Relaxed point defects in AlZn2SiPSe4 (C222)

Each is one defect in a periodic cell, named by the atoms that it adds and removes. Nearby atoms may have rearranged, and its site needn't be the most stable one. Unless it was free, the lattice is the bulk crystal's, which may come from another functional.

P in place of one Zn atom (Al8P9Se32Si8Zn15, charge +3), relaxed in r2SCAN:
72
Lattice="0 0 -11.0649 10.5962 0 -5.5324 2.649 -13.8174 0" pbc="T T T"
Se 12.085 -9.68 -15.175
Se 9.368 -1.492 -15.136
Zn 10.554 -8.27 -13.913
Zn 7.872 -5.57 -13.821
Al 7.96 -0.015 -13.836
Se 6.705 -12.35 -12.551
Se 11.994 -12.357 -12.544
Se 9.084 -9.584 -12.462
Se 4.15 -4.198 -12.452
Se 9.433 -4.151 -12.516
Se 6.528 -1.45 -12.548
P 6.564 -6.882 -12.341
Al 7.965 -13.78 -11.077
Al 13.224 -13.791 -11.055
Zn 5.309 -10.989 -11.07
Zn 10.597 -10.986 -11.081
Si 7.945 -8.156 -11.07
Si 10.578 -5.533 -11.115
Zn 7.935 -2.78 -11.072
Zn 2.762 -2.7 -11.089
Si 2.553 -8.247 -11.047
Si 5.314 -5.532 -11.021
P 9.326 -6.884 -9.798
Se 6.812 -9.589 -9.679
Se 12.118 -9.573 -9.709
P 3.942 -6.936 -9.663
Se 3.889 -12.353 -9.615
Se 9.198 -12.34 -9.595
Se 6.464 -4.161 -9.612
Se 9.352 -1.457 -9.591
Se 4.091 -1.407 -9.563
Se 1.255 -4.296 -9.516
Al 5.299 -13.769 -8.298
Zn 10.595 -8.207 -8.307
P 2.648 -5.693 -8.306
Zn 8.037 -5.57 -8.306
Al 7.931 -0.007 -8.31
Zn 5.352 -8.269 -8.228
Se 4.038 -4.301 -7.085
Se 6.72 -12.356 -6.991
Se 11.991 -12.379 -7.012
Se 3.811 -9.673 -6.963
Se 9.089 -9.624 -6.953
Se 6.522 -1.492 -7.014
Se 1.205 -1.411 -7.041
P 1.358 -6.934 -6.942
P 6.686 -6.912 -6.883
Se 9.567 -4.169 -6.859
P 11.917 -6.906 -6.826
Zn 10.566 -11.032 -5.556
Si 2.742 -8.247 -5.557
Si 5.348 -5.705 -5.553
Zn 5.32 -11.019 -5.502
Si 7.95 -8.232 -5.535
Si 10.551 -5.71 -5.514
Zn 7.938 -2.818 -5.54
Zn 2.529 -2.695 -5.51
Al 5.3 -0.015 -5.538
Al 10.587 -0.001 -5.535
P 3.975 -6.903 -4.25
P 9.212 -6.913 -4.184
Se 1.14 -4.193 -4.153
Se 6.335 -4.172 -4.2
Se 9.19 -12.395 -4.064
Se 6.815 -9.624 -4.115
Se 4.048 -1.477 -4.071
Se 3.886 -12.364 -4.045
Zn 5.305 -8.207 -2.775
Zn 2.644 -5.609 -2.773
Al 2.647 -0.001 -2.763
Se 1.245 -1.475 -1.457
Se 3.777 -9.57 -1.364

P in place of one Zn atom (Al8P9Se32Si8Zn15, charge +2, atomic moments summing to 0.6 μB), relaxed in r2SCAN:
72
Lattice="0 0 -11.0649 10.5962 0 -5.5324 2.649 -13.8174 0" pbc="T T T"
Se 12.088 -9.664 -15.176
Se 9.359 -1.475 -15.147
Zn 10.574 -8.224 -13.92
Zn 7.918 -5.599 -13.797
Al 7.957 -0.017 -13.833
Se 12 -12.373 -12.536
Se 6.694 -12.349 -12.531
Se 9.099 -9.575 -12.479
Se 4.137 -4.194 -12.46
Se 9.462 -4.174 -12.498
Se 6.536 -1.459 -12.54
P 6.577 -6.889 -12.329
Al 7.947 -13.807 -11.075
Zn 10.601 -10.978 -11.085
Si 7.949 -8.174 -11.067
Si 10.618 -5.554 -11.105
Zn 2.657 -2.78 -11.085
Zn 7.931 -2.825 -11.068
Al 10.592 -0.005 -11.064
Zn 5.3 -10.974 -11.047
Si 2.553 -8.212 -11.036
Si 5.273 -5.556 -11.029
P 9.32 -6.89 -9.805
Se 6.804 -9.579 -9.655
Se 12.13 -9.569 -9.718
Se 1.055 -4.236 -9.708
Se 3.893 -12.366 -9.603
Se 9.196 -12.355 -9.609
P 3.906 -6.904 -9.641
Se 6.426 -4.182 -9.629
Se 4.053 -1.452 -9.596
Se 9.341 -1.464 -9.601
Al 5.3 -13.808 -8.302
Zn 10.592 -8.215 -8.323
P 2.653 -5.559 -8.287
Zn 7.981 -5.601 -8.338
Al 7.937 -0.003 -8.31
Zn 5.325 -8.227 -8.223
Se 6.709 -12.37 -7
Se 11.99 -12.367 -7.009
Se 3.808 -9.665 -6.962
Se 9.084 -9.632 -6.959
P 1.393 -6.91 -6.951
Se 9.47 -4.172 -6.971
Se 1.247 -1.459 -7.016
Se 6.53 -1.472 -7.006
Se 4.23 -4.259 -6.903
P 6.677 -6.913 -6.848
P 11.897 -6.915 -6.85
Zn 10.568 -11.002 -5.554
Si 2.75 -8.217 -5.562
Si 10.505 -5.666 -5.599
Al 13.24 -13.814 -5.542
Zn 5.324 -11 -5.515
Si 7.949 -8.24 -5.533
Si 5.391 -5.68 -5.471
Zn 2.629 -2.783 -5.52
Zn 7.941 -2.839 -5.546
Al 5.301 -0.006 -5.533
P 3.996 -6.916 -4.214
P 9.22 -6.905 -4.224
Se 3.892 -12.369 -4.067
Se 9.199 -12.385 -4.062
Se 6.816 -9.637 -4.108
Se 1.158 -4.194 -4.14
Se 6.423 -4.176 -4.109
Se 4.058 -1.464 -4.06
Al 5.299 -13.809 -2.767
Zn 5.314 -8.215 -2.75
Zn 2.645 -5.62 -2.767
Se 1.235 -1.457 -1.482
Se 3.769 -9.565 -1.348

P in place of one Al atom (Al7P9Se32Si8Zn16, charge +2), loosely relaxed in r2SCAN:
72
Lattice="0 0 -11.0649 10.5962 0 -5.5324 2.649 -13.8174 0" pbc="T T T"
Se 12.139 -9.65 -15.188
Se 9.289 -1.473 -15.092
Zn 7.958 -5.604 -13.851
Zn 10.611 -8.217 -13.821
Al 7.862 0.001 -13.833
Se 11.94 -12.346 -12.575
Se 6.673 -12.369 -12.487
Se 9.062 -9.613 -12.477
Se 4.162 -4.177 -12.476
Se 9.486 -4.169 -12.484
Se 6.49 -1.453 -12.477
P 6.625 -6.889 -12.383
P 11.917 -6.908 -12.368
Al 13.202 -13.749 -11.106
Zn 10.593 -10.905 -11.067
Zn 5.371 -10.844 -11.082
Si 2.652 -8.204 -11.07
Si 7.953 -8.165 -11.072
Si 5.285 -5.615 -11.071
Si 10.596 -5.609 -11.069
Zn 2.568 -2.98 -11.078
Zn 7.942 -2.881 -11.068
Al 7.986 -13.748 -11.032
P 3.969 -6.91 -9.764
P 9.262 -6.882 -9.755
Se 6.396 -4.172 -9.657
Se 9.397 -1.451 -9.661
Se 9.25 -12.353 -9.559
Se 6.851 -9.594 -9.635
Se 12.119 -9.62 -9.647
Se 1.087 -4.231 -9.629
Se 3.982 -12.415 -9.477
Se 3.968 -1.422 -9.485
Zn 5.302 -8.186 -8.307
Zn 10.574 -8.214 -8.321
Zn 2.641 -5.633 -8.302
Zn 7.929 -5.598 -8.29
P 2.655 -0.002 -8.292
Al 8.031 -0.001 -8.299
Se 6.626 -12.392 -7.121
Se 1.317 -1.427 -7.123
Se 3.743 -9.59 -6.975
Se 4.203 -4.234 -6.972
Se 6.606 -1.479 -7.04
Se 12.055 -12.367 -6.949
Se 9.055 -9.658 -6.948
P 11.913 -6.935 -6.856
Se 9.485 -4.213 -6.948
P 6.623 -6.916 -6.838
Al 5.337 -0.076 -5.574
Zn 10.602 -10.939 -5.538
Zn 5.218 -10.845 -5.527
Si 2.64 -8.181 -5.518
Si 7.945 -8.208 -5.537
Si 10.588 -5.658 -5.54
Si 5.305 -5.641 -5.517
Zn 2.723 -2.97 -5.531
Zn 7.949 -2.924 -5.534
Al 10.549 -0.074 -5.501
P 3.97 -6.91 -4.206
P 9.275 -6.937 -4.22
Se 3.921 -12.374 -4.116
Se 9.142 -12.373 -4.13
Se 6.815 -9.646 -4.134
Se 1.128 -4.174 -4.134
Se 6.413 -4.199 -4.111
Se 4.025 -1.451 -4.115
Zn 5.31 -8.208 -2.766
Zn 2.635 -5.608 -2.763
Al 2.648 -0.002 -2.767
Se 3.784 -9.641 -1.408
Se 1.271 -1.453 -1.42

P in place of one Si atom (Al8P9Se32Si7Zn16, charge +1), relaxed in r2SCAN:
72
Lattice="0 0 -11.0649 10.5962 0 -5.5324 2.649 -13.8174 0" pbc="T T T"
Se 12.165 -9.553 -15.219
Se 9.347 -1.46 -15.135
Zn 10.572 -8.194 -13.793
Zn 7.945 -5.606 -13.835
Al 7.951 -0.005 -13.832
Se 12 -12.364 -12.54
Se 6.682 -12.348 -12.539
Se 9.077 -9.64 -12.464
Se 4.173 -4.19 -12.49
Se 9.461 -4.206 -12.465
Se 6.538 -1.445 -12.528
P 6.626 -6.922 -12.383
P 11.918 -6.909 -12.367
Al 7.939 -13.804 -11.064
Zn 10.609 -10.976 -11.063
Si 7.954 -8.2 -11.062
P 2.656 -8.14 -11.069
Si 5.308 -5.61 -11.103
Si 10.594 -5.62 -11.055
Zn 2.643 -2.854 -11.066
Zn 7.934 -2.848 -11.066
Zn 5.303 -10.98 -11.038
P 3.948 -6.901 -9.773
Se 6.806 -9.614 -9.655
Se 12.127 -9.621 -9.66
P 9.28 -6.918 -9.745
Se 6.407 -4.218 -9.654
Se 3.887 -12.367 -9.598
Se 9.198 -12.359 -9.601
Se 1.125 -4.196 -9.64
Se 4.042 -1.453 -9.609
Se 9.342 -1.454 -9.603
Al 5.301 -13.816 -8.297
Al 10.597 -13.813 -8.305
Zn 5.278 -8.229 -8.3
Zn 10.615 -8.226 -8.303
Zn 2.624 -5.596 -8.278
Zn 7.944 -5.621 -8.303
Se 6.707 -12.363 -7.004
Se 12.007 -12.362 -6.997
Se 4.169 -4.198 -6.953
Se 1.249 -1.451 -7
Se 6.554 -1.452 -7.002
Se 3.772 -9.635 -6.943
Se 9.091 -9.616 -6.94
P 6.615 -6.921 -6.858
Se 9.482 -4.218 -6.949
Zn 10.595 -10.976 -5.553
Al 7.954 -13.814 -5.536
Zn 5.302 -10.979 -5.541
Si 2.655 -8.199 -5.54
Si 7.945 -8.198 -5.537
Si 5.294 -5.628 -5.549
Si 10.585 -5.609 -5.502
Zn 7.947 -2.855 -5.539
Zn 2.647 -2.848 -5.534
Al -0.001 0.001 -5.533
P 3.975 -6.911 -4.23
P 9.273 -6.92 -4.215
Se 3.896 -12.361 -4.065
Se 9.21 -12.355 -4.065
Se 6.816 -9.631 -4.131
Se 1.132 -4.203 -4.112
Se 6.426 -4.212 -4.141
Se 4.057 -1.452 -4.07
Zn 5.316 -8.193 -2.798
Zn 2.678 -5.595 -2.787
Al 2.647 -0.002 -2.775
Se 1.253 -1.461 -1.472
Se 3.728 -9.569 -1.38
P 1.353 -6.906 -1.292
Al 0.002 -0.012 -0.003

Zn in place of one Se atom (Al8P8Se31Si8Zn17, charge +2), loosely relaxed in r2SCAN:
72
Lattice="0 0 -11.0649 10.5962 0 -5.5324 2.649 -13.8174 0" pbc="T T T"
Se 12.103 -9.552 -15.15
Se 9.371 -1.428 -15.111
Al 10.642 -13.777 -13.844
Zn 10.514 -8.108 -13.819
Zn 7.927 -5.583 -13.837
Se 6.717 -12.357 -12.505
Se 9.089 -9.623 -12.492
Se 4.157 -4.207 -12.536
Se 9.465 -4.171 -12.497
Se 6.619 -1.398 -12.519
Se 12.035 -12.251 -12.441
P 6.61 -6.9 -12.394
P 11.868 -6.862 -12.389
Zn 5.322 -10.942 -11.069
Si 2.704 -8.152 -11.081
Si 7.969 -8.172 -11.105
Si 5.312 -5.568 -11.103
Si 10.574 -5.578 -11.065
Zn 2.657 -2.896 -11.08
Zn 7.989 -2.842 -11.068
Al 2.675 -13.792 -11.027
Zn 10.514 -10.905 -10.951
Al 5.317 -0.003 -11.049
P 9.264 -6.892 -9.768
P 3.971 -6.846 -9.764
Se 6.89 -9.644 -9.679
Se 1.12 -4.189 -9.66
Se 6.435 -4.167 -9.675
Se 9.192 -12.387 -9.552
Se 12.097 -9.621 -9.631
Se 4.056 -1.47 -9.612
Se 9.388 -1.425 -9.598
Se 3.942 -12.311 -9.535
Zn 5.56 -8.005 -8.579
Zn 10.597 -8.183 -8.314
Zn 2.625 -5.578 -8.283
Zn 7.931 -5.6 -8.311
Al 2.688 -0.022 -8.29
Al 7.987 -0.003 -8.274
Zn 2.666 -10.024 -7.431
Se 6.803 -12.394 -7.019
Se 12.04 -12.345 -6.981
Se 4.172 -4.191 -6.963
Se 9.466 -4.204 -6.958
Se 6.608 -1.49 -6.987
Se 1.276 -1.426 -6.966
Se 9.12 -9.624 -6.93
P 6.61 -6.937 -6.843
Si 2.555 -8.286 -5.667
Zn 10.586 -11.03 -5.551
Si 7.971 -8.202 -5.555
Si 5.258 -5.644 -5.558
Al 2.724 -13.804 -5.483
Si 10.604 -5.609 -5.544
Zn 2.658 -2.89 -5.51
Zn 7.964 -2.909 -5.501
Al 5.366 -0.068 -5.517
Zn 5.682 -11.323 -5.246
P 3.928 -7.007 -4.335
P 9.24 -6.872 -4.252
Se 6.822 -9.57 -4.104
Se 1.122 -4.194 -4.106
Se 6.382 -4.227 -4.137
Se 4.054 -1.456 -4.052
Se 9.208 -12.357 -4.05
Se 3.924 -12.325 -4.001
Zn 5.253 -8.167 -2.783
Zn 2.644 -5.668 -2.834
Al 2.678 -0.022 -2.707
Se 3.785 -9.617 -1.392
Se 1.253 -1.44 -1.423
P 1.332 -6.92 -1.307

Zn in place of one Se atom (Al8P8Se31Si8Zn17, charge +4), loosely relaxed in r2SCAN:
72
Lattice="0 0 -11.0649 10.5962 0 -5.5324 2.649 -13.8174 0" pbc="T T T"
Se 12 -9.486 -15.194
Se 9.375 -1.459 -15.117
Al 7.903 -0.064 -13.871
Zn 7.936 -5.547 -13.821
Zn 10.493 -8.092 -13.709
Se 6.751 -12.358 -12.546
Se 9.05 -9.599 -12.489
Se 4.188 -4.152 -12.48
Se 9.46 -4.125 -12.479
Se 6.551 -1.467 -12.518
Se 11.913 -12.39 -12.4
P 6.63 -6.862 -12.362
P 11.893 -6.794 -12.356
Zn 5.437 -10.837 -11.176
Al 7.975 -13.812 -11.058
Si 2.739 -8.141 -11.084
Si 7.978 -8.131 -11.074
Si 5.317 -5.555 -11.064
Zn 10.489 -10.807 -10.983
Si 10.538 -5.501 -11.02
Zn 2.658 -2.855 -11.034
Zn 7.945 -2.843 -11.035
Se 4.112 -12.485 -9.751
Se 6.909 -9.623 -9.665
Se 12.173 -9.589 -9.654
P 9.274 -6.864 -9.732
P 3.977 -6.845 -9.735
Se 9.215 -12.348 -9.592
Se 1.129 -4.169 -9.623
Se 6.436 -4.178 -9.622
Se 4.111 -1.481 -9.598
Se 9.371 -1.452 -9.586
Zn 2.479 -11.299 -8.597
Zn 5.616 -7.947 -8.572
Al 10.624 -13.809 -8.307
Zn 7.935 -5.588 -8.25
Zn 2.673 -5.519 -8.277
Zn 10.551 -8.154 -8.237
Al 2.766 -0.097 -8.22
Se 6.814 -12.373 -7.035
Se 12.035 -12.344 -7.004
Se 4.188 -4.135 -6.952
Se 1.263 -1.462 -6.998
Se 6.614 -1.48 -7.012
Se 9.067 -9.614 -6.928
Se 9.5 -4.206 -6.941
P 6.601 -6.911 -6.782
Zn 10.542 -11.037 -5.593
Al 10.557 -0.096 -5.617
Si 7.971 -8.176 -5.505
Si 10.61 -5.594 -5.497
Si 5.292 -5.535 -5.539
Zn 7.976 -2.896 -5.534
Zn 2.675 -2.847 -5.496
Al 0.097 -0.063 -5.465
Al 5.377 -0.064 -5.54
Zn 5.715 -11.367 -5.209
Si 2.354 -7.816 -5.212
P 4.006 -6.859 -4.188
P 9.264 -6.863 -4.198
Se 9.203 -12.364 -4.058
Se 6.797 -9.554 -4.089
Se 6.417 -4.156 -4.108
Se 1.136 -4.146 -4.086
Se 4.071 -1.436 -4.062
Se 3.909 -12.345 -4.018
Zn 5.291 -8.174 -2.698
Zn 2.619 -5.534 -2.689
Al 2.681 -0.023 -2.718
Se 1.268 -1.506 -1.489
Se 3.775 -9.629 -1.402
P 1.335 -6.908 -1.272

Zn in place of one Se atom (Al8P8Se31Si8Zn17, charge -2), loosely relaxed in r2SCAN:
72
Lattice="0 0 -11.0649 10.5962 0 -5.5324 2.649 -13.8174 0" pbc="T T T"
Se 12.195 -9.582 -15.075
Se 9.344 -1.452 -15.1
Al 10.622 -13.786 -13.793
Zn 10.589 -8.147 -13.819
Zn 7.935 -5.611 -13.842
Se 4.159 -4.119 -12.558
Se 6.681 -12.389 -12.508
Se 12.023 -12.333 -12.478
Se 9.089 -9.618 -12.532
Se 9.392 -4.131 -12.48
Se 6.542 -1.418 -12.52
P 6.598 -6.918 -12.426
P 11.835 -6.841 -12.337
Si 7.954 -8.179 -11.115
Si 5.265 -5.596 -11.14
Si 10.524 -5.569 -11.077
Zn 2.64 -2.911 -11.061
Zn 5.316 -10.918 -11.045
Zn 10.581 -10.9 -11.03
Si 2.693 -8.16 -11.027
Zn 7.891 -2.846 -11.047
Al 0.013 -0.01 -11.034
Al 5.279 -0.002 -11.039
P 4.039 -6.873 -9.771
P 9.228 -6.876 -9.761
Se 6.888 -9.604 -9.707
Se 6.377 -4.19 -9.678
Se 3.936 -12.386 -9.586
Se 9.203 -12.384 -9.593
Se 12.018 -9.594 -9.587
Se 1.136 -4.23 -9.634
Se 4.039 -1.482 -9.599
Se 9.318 -1.444 -9.598
Zn 5.256 -8.303 -8.375
Al 10.6 -13.811 -8.264
Zn 10.55 -8.182 -8.281
Zn 2.656 -5.678 -8.268
Zn 7.883 -5.616 -8.297
Al 2.691 -0.012 -8.263
Zn 3.791 -9.603 -7.115
Se 6.786 -12.457 -6.975
Se 6.595 -1.499 -6.972
Se 1.26 -1.445 -6.966
Se 11.991 -12.363 -6.94
Se 9.096 -9.621 -6.886
P 6.584 -6.957 -6.888
Se 4.162 -4.217 -6.942
Se 9.476 -4.213 -6.935
Zn 5.078 -11.029 -5.789
Si 2.565 -8.259 -5.637
Si 5.255 -5.697 -5.554
Al 2.679 -13.8 -5.48
Si 7.889 -8.212 -5.527
Si 10.592 -5.639 -5.522
Zn 2.644 -2.901 -5.521
Zn 7.97 -2.91 -5.502
Al 5.331 -0.056 -5.507
Zn 10.636 -10.905 -5.449
P 3.895 -6.947 -4.262
Se 6.717 -9.651 -4.207
P 9.241 -6.918 -4.235
Se 6.406 -4.248 -4.156
Se 1.087 -4.177 -4.117
Se 4.051 -1.49 -4.053
Se 3.923 -12.419 -3.997
Se 9.211 -12.376 -4.048
Zn 5.263 -8.219 -2.827
Zn 2.645 -5.611 -2.793
Al 2.642 -0.05 -2.732
Se 3.766 -9.62 -1.38
Se 1.231 -1.491 -1.423
P 1.33 -6.912 -1.291

Zn in place of one Se atom (Al8P8Se31Si8Zn17, charge +1, atomic moments summing to 0.5 μB), loosely relaxed in r2SCAN:
72
Lattice="0 0 -11.0649 10.5962 0 -5.5324 2.649 -13.8174 0" pbc="T T T"
Se 12.187 -9.563 -15.053
Se 9.367 -1.429 -15.136
Al 10.668 -13.753 -13.84
Zn 10.54 -8.147 -13.799
Zn 7.925 -5.594 -13.823
Se 6.714 -12.351 -12.54
Se 12.077 -12.239 -12.506
Se 9.057 -9.623 -12.502
Se 4.171 -4.233 -12.473
Se 9.439 -4.165 -12.477
Se 6.624 -1.397 -12.54
P 6.607 -6.917 -12.382
P 11.848 -6.845 -12.369
Al 2.675 -13.81 -11.071
Al 7.966 -13.812 -11.083
Zn 5.342 -10.937 -11.078
Si 7.957 -8.184 -11.082
Zn 2.648 -2.874 -11.087
Zn 7.946 -2.846 -11.051
Zn 10.554 -10.921 -11.035
Si 2.686 -8.168 -11.036
Si 5.312 -5.627 -11.045
Si 10.552 -5.572 -11.044
Se 6.9 -9.664 -9.673
P 3.988 -6.916 -9.7
P 9.261 -6.908 -9.744
Se 1.121 -4.192 -9.661
Se 3.955 -12.358 -9.601
Se 9.212 -12.378 -9.603
Se 12.076 -9.625 -9.635
Se 6.424 -4.191 -9.645
Se 4.071 -1.471 -9.636
Se 9.373 -1.417 -9.618
Zn 5.351 -8.327 -8.357
Al 10.631 -13.8 -8.293
Zn 10.588 -8.201 -8.282
Zn 7.892 -5.65 -8.294
Zn 2.629 -5.593 -8.282
Al 2.692 -0.03 -8.317
Zn 3.386 -9.818 -7.406
Se 6.796 -12.398 -7.059
Se 12.031 -12.333 -6.986
Se 6.597 -1.457 -6.993
Se 1.27 -1.432 -6.992
Se 9.127 -9.63 -6.88
Se 4.167 -4.191 -6.948
Se 9.435 -4.235 -6.95
P 6.561 -6.984 -6.849
P 11.919 -6.925 -6.812
Zn 5.447 -11.099 -5.578
Si 2.53 -8.215 -5.59
Al 2.688 -13.787 -5.532
Zn 10.658 -10.968 -5.482
Si 7.939 -8.203 -5.531
Si 5.252 -5.652 -5.544
Si 10.584 -5.621 -5.525
Zn 2.644 -2.871 -5.521
Zn 7.948 -2.889 -5.512
Al 5.355 -0.021 -5.52
P 3.913 -6.961 -4.272
Se 6.736 -9.613 -4.165
P 9.24 -6.899 -4.222
Se 3.93 -12.303 -4.099
Se 9.225 -12.336 -4.054
Se 1.117 -4.185 -4.095
Se 6.388 -4.228 -4.135
Se 4.054 -1.44 -4.074
Al 5.32 -13.797 -2.774
Zn 5.241 -8.191 -2.767
Zn 2.635 -5.636 -2.773
Se 1.264 -1.436 -1.481
Se 3.765 -9.623 -1.375

Zn in place of one Se atom (Al8P8Se31Si8Zn17, charge +3, atomic moments summing to 0.4 μB), loosely relaxed in r2SCAN:
72
Lattice="0 0 -11.0649 10.5962 0 -5.5324 2.649 -13.8174 0" pbc="T T T"
Se 11.997 -9.484 -15.203
Se 9.37 -1.451 -15.117
Al 7.903 -0.054 -13.866
Zn 7.933 -5.542 -13.806
Zn 10.5 -8.072 -13.705
Se 6.739 -12.356 -12.542
Se 9.051 -9.596 -12.473
Se 4.181 -4.154 -12.467
Se 9.463 -4.137 -12.462
Se 6.553 -1.457 -12.51
Se 11.911 -12.388 -12.399
P 6.62 -6.864 -12.356
P 11.891 -6.816 -12.343
Zn 5.439 -10.805 -11.181
Al 7.973 -13.804 -11.055
Si 2.729 -8.12 -11.091
Si 7.972 -8.127 -11.065
Si 5.317 -5.55 -11.054
Si 10.574 -5.536 -11.027
Zn 2.656 -2.871 -11.03
Zn 7.951 -2.851 -11.037
Zn 10.512 -10.783 -10.948
Se 4.109 -12.459 -9.742
P 9.279 -6.867 -9.732
P 3.966 -6.836 -9.729
Se 9.211 -12.348 -9.59
Se 6.892 -9.613 -9.646
Se 12.151 -9.59 -9.636
Se 1.118 -4.163 -9.624
Se 6.438 -4.168 -9.614
Se 4.097 -1.466 -9.598
Se 9.367 -1.431 -9.59
Zn 2.501 -11.243 -8.557
Zn 5.57 -7.96 -8.531
Al 10.616 -13.801 -8.3
Zn 10.609 -8.163 -8.288
Zn 7.937 -5.6 -8.261
Zn 2.631 -5.541 -8.257
Al 2.757 -0.083 -8.216
Se 6.804 -12.362 -7.023
Se 12.033 -12.339 -6.999
Se 1.274 -1.462 -6.987
Se 6.61 -1.474 -6.999
Se 9.081 -9.593 -6.935
Se 4.196 -4.164 -6.947
Se 9.482 -4.207 -6.931
P 6.605 -6.907 -6.781
Zn 10.542 -11.015 -5.596
Al 10.557 -0.081 -5.608
Si 7.973 -8.176 -5.51
Si 2.585 -8.076 -5.491
Si 5.272 -5.581 -5.504
Si 10.607 -5.598 -5.496
Zn 2.675 -2.901 -5.496
Zn 7.956 -2.912 -5.513
Al 0.103 -0.051 -5.468
Al 5.368 -0.058 -5.532
Zn 5.698 -11.315 -5.215
P 3.955 -6.861 -4.19
P 9.253 -6.86 -4.196
Se 9.206 -12.358 -4.061
Se 6.814 -9.552 -4.074
Se 6.402 -4.168 -4.097
Se 1.115 -4.14 -4.076
Se 4.06 -1.443 -4.068
Se 3.913 -12.334 -4.019
Zn 5.276 -8.137 -2.736
Zn 2.636 -5.544 -2.733
Al 2.678 -0.02 -2.727
Se 1.271 -1.494 -1.477
Se 3.771 -9.609 -1.401
P 1.336 -6.887 -1.285

Zn in place of one Se atom (Al8P8Se31Si8Zn17, charge -1, atomic moments summing to 0.5 μB), relaxed in r2SCAN:
72
Lattice="0 0 -11.0649 10.5962 0 -5.5324 2.649 -13.8174 0" pbc="T T T"
Se 12.184 -9.584 -15.068
Se 9.345 -1.449 -15.115
Al 10.631 -13.781 -13.805
Zn 10.575 -8.146 -13.818
Zn 7.912 -5.602 -13.834
Se 6.678 -12.374 -12.516
Se 12.031 -12.31 -12.496
Se 9.083 -9.618 -12.527
Se 4.161 -4.184 -12.504
Se 9.384 -4.137 -12.478
Se 6.558 -1.419 -12.529
P 6.588 -6.923 -12.409
P 11.807 -6.823 -12.34
Zn 5.311 -10.922 -11.054
Si 7.952 -8.19 -11.115
Si 5.28 -5.62 -11.084
Si 10.515 -5.55 -11.06
Zn 2.635 -2.906 -11.068
Al 5.284 -0.001 -11.059
Zn 10.575 -10.913 -11.037
Si 2.668 -8.175 -11.029
Zn 7.898 -2.839 -11.043
Al 0.015 -0.007 -11.048
P 9.228 -6.89 -9.765
Se 6.91 -9.641 -9.703
P 4.017 -6.919 -9.738
Se 6.395 -4.199 -9.654
Se 3.939 -12.384 -9.593
Se 9.205 -12.387 -9.604
Se 12.019 -9.596 -9.599
Se 1.122 -4.225 -9.639
Se 4.041 -1.483 -9.619
Se 9.335 -1.431 -9.605
Zn 5.326 -8.353 -8.369
Al 10.606 -13.809 -8.274
Zn 10.545 -8.191 -8.281
Zn 2.636 -5.665 -8.279
Zn 7.884 -5.64 -8.288
Al 2.685 -0.025 -8.281
Zn 3.764 -9.604 -7.052
Se 6.804 -12.462 -7.008
Se 11.999 -12.353 -6.955
Se 6.599 -1.497 -6.978
Se 1.257 -1.449 -6.976
Se 9.09 -9.62 -6.877
P 6.567 -6.971 -6.865
Se 4.153 -4.222 -6.949
Se 9.454 -4.233 -6.939
P 11.911 -6.921 -6.822
Zn 5.26 -10.983 -5.795
Si 2.513 -8.215 -5.605
Al 2.678 -13.791 -5.505
Zn 10.64 -10.919 -5.456
Si 7.896 -8.21 -5.514
Si 5.239 -5.687 -5.542
Si 10.582 -5.641 -5.519
Zn 2.642 -2.896 -5.526
Zn 7.958 -2.914 -5.503
Al 5.338 -0.062 -5.507
Se 6.732 -9.657 -4.18
P 3.881 -6.938 -4.245
P 9.231 -6.908 -4.223
Se 3.954 -12.361 -4.084
Se 9.214 -12.373 -4.056
Se 1.089 -4.166 -4.106
Se 6.382 -4.24 -4.148
Se 4.046 -1.485 -4.052
Zn 5.249 -8.216 -2.82
Zn 2.629 -5.613 -2.777
Al 2.643 -0.012 -2.766
Se 3.758 -9.617 -1.381
Se 1.249 -1.466 -1.449

Zn in place of one P atom (Al8P7Se32Si8Zn17, charge +1), relaxed in r2SCAN:
72
Lattice="0 0 -11.0649 10.5962 0 -5.5324 2.649 -13.8174 0" pbc="T T T"
Se 11.929 -9.813 -15.175
Se 9.364 -1.469 -15.132
Zn 7.999 -5.573 -13.875
Al 7.948 -0.001 -13.853
Zn 10.545 -8.288 -13.832
Se 6.694 -12.365 -12.528
Se 11.983 -12.353 -12.544
Se 4.226 -4.175 -12.505
Se 9.561 -4.198 -12.527
Se 6.578 -1.449 -12.532
Se 9.006 -9.628 -12.434
P 6.668 -6.815 -12.403
P 11.875 -7.001 -12.348
Al 7.959 -13.814 -11.072
Zn 5.216 -11.007 -11.126
Zn 10.573 -10.974 -11.078
Si 7.927 -8.122 -11.085
Si 10.584 -5.63 -11.055
Zn 2.739 -2.81 -11.126
Zn 8.094 -2.776 -11.13
Si 2.47 -8.382 -10.998
Si 5.487 -5.442 -11.017
Zn 4.003 -6.931 -10.038
Se 12.096 -9.651 -9.653
Se 6.626 -9.489 -9.733
P 9.251 -6.896 -9.741
Se 1.314 -4.323 -9.74
Se 3.88 -12.371 -9.599
Se 9.178 -12.351 -9.597
Se 6.611 -4.01 -9.649
Se 4.068 -1.447 -9.596
Se 9.411 -1.405 -9.605
Zn 10.553 -8.241 -8.328
Zn 7.99 -5.531 -8.304
Al 2.648 0.001 -8.317
Al 7.946 0.001 -8.321
Zn 5.459 -8.364 -7.974
Zn 2.489 -5.454 -7.991
Se 6.698 -12.379 -7.004
Se 11.967 -12.371 -6.999
Se 3.728 -9.64 -6.955
Se 8.993 -9.623 -6.986
Se 4.221 -4.182 -6.961
Se 6.561 -1.472 -7.015
Se 1.247 -1.442 -7.008
P 11.895 -7.008 -6.859
Se 9.539 -4.198 -6.909
P 6.667 -6.814 -6.811
Zn 10.451 -11.048 -5.589
Si 10.623 -5.697 -5.556
Zn 7.974 -2.846 -5.55
Al 2.673 -13.773 -5.547
Zn 5.327 -10.98 -5.527
Si 2.643 -8.214 -5.486
Si 7.962 -8.184 -5.526
Si 5.299 -5.601 -5.486
Zn 2.617 -2.839 -5.531
Al 5.273 -0.052 -5.548
Al 10.585 -0.005 -5.54
P 3.974 -6.911 -4.21
P 9.296 -6.923 -4.215
Se 9.127 -12.421 -4.072
Se 3.916 -12.337 -4.065
Se 6.795 -9.578 -4.128
Se 1.154 -4.24 -4.122
Se 6.442 -4.164 -4.121
Se 4.032 -1.489 -4.063
Al 2.651 -0.001 -2.774
Zn 5.292 -8.171 -2.708
Zn 2.665 -5.649 -2.704
Se 1.257 -1.454 -1.464
Se 3.725 -9.642 -1.434
